Relaxed crystal structures

SnP (Fm-3m), relaxed in r2SCAN:
{"group": "Fm-3m", "cell": {"a": 5.552}, "sites": [["Sn", "4a", 0, 0, 0], ["P", "4b", 0.5, 0.5, 0.5]]}

Mo2PH (P63/mmc), relaxed in r2SCAN:
{"group": "P6_3/mmc", "cell": {"a": 3.115, "c": 10.929}, "sites": [["Mo", "4f", "1/3", "2/3", 0.6021], ["P", "2c", "1/3", "2/3", 0.25], ["H", "2a", 0, 0, 0]]}

Tc2PH (P63/mmc), relaxed in r2SCAN:
{"group": "P6_3/mmc", "cell": {"a": 3.007, "c": 11.016}, "sites": [["Tc", "4f", "1/3", "2/3", 0.6064], ["P", "2c", "1/3", "2/3", 0.25], ["H", "2a", 0, 0, 0]]}

MoTc2PH2 (P-6m2), relaxed in r2SCAN:
{"group": "P-6m2", "cell": {"a": 3.017, "c": 7.648}, "sites": [["Tc", "2g", 0, 0, 0.2047], ["Mo", "1f", "2/3", "1/3", 0.5], ["P", "1e", "2/3", "1/3", 0], ["H", "2h", "1/3", "2/3", 0.355]]}

Tc4PH3 (R3m), relaxed in r2SCAN:
{"group": "R3m", "cell": {"a": 2.925, "c": 30.299}, "sites": [["P", "3a", 0, 0, 0.3333], ["Tc", "3a", 0, 0, 0.0542], ["Tc", "3a", 0, 0, 0.4617], ["Tc", "3a", 0, 0, 0.2031], ["Tc", "3a", 0, 0, 0.9465], ["H", "3a", 0, 0, 0.76], ["H", "3a", 0, 0, 0.8363], ["H", "3a", 0, 0, 0.5705]]}

Ta2BP (P63/mmc), relaxed in r2SCAN:
{"group": "P6_3/mmc", "cell": {"a": 3.336, "c": 11.59}, "sites": [["Ta", "4f", "1/3", "2/3", 0.6045], ["P", "2c", "1/3", "2/3", 0.25], ["B", "2a", 0, 0, 0]]}

TiP (P63/mmc), relaxed in r2SCAN:
{"group": "P6_3/mmc", "cell": {"a": 3.509, "c": 5.942}, "sites": [["Ti", "2a", 0, 0, 0], ["P", "2c", "1/3", "2/3", 0.25]]}

TiP (P63/mmc), relaxed in PBEsol:
{"group": "P6_3/mmc", "cell": {"a": 3.444, "c": 5.968}, "sites": [["Ti", "2a", 0, 0, 0], ["P", "2c", "1/3", "2/3", 0.25]]}

ScZrPS (P4/mmm), relaxed in r2SCAN:
{"group": "P4/mmm", "cell": {"a": 3.716, "c": 5.261}, "sites": [["Zr", "1a", 0, 0, 0], ["P", "1c", 0.5, 0.5, 0], ["Sc", "1d", 0.5, 0.5, 0.5], ["S", "1b", 0, 0, 0.5]]}

TiP (Fm-3m), relaxed in PBEsol:
{"group": "Fm-3m", "cell": {"a": 4.93}, "sites": [["Ti", "4a", 0, 0, 0], ["P", "4b", 0.5, 0.5, 0.5]]}
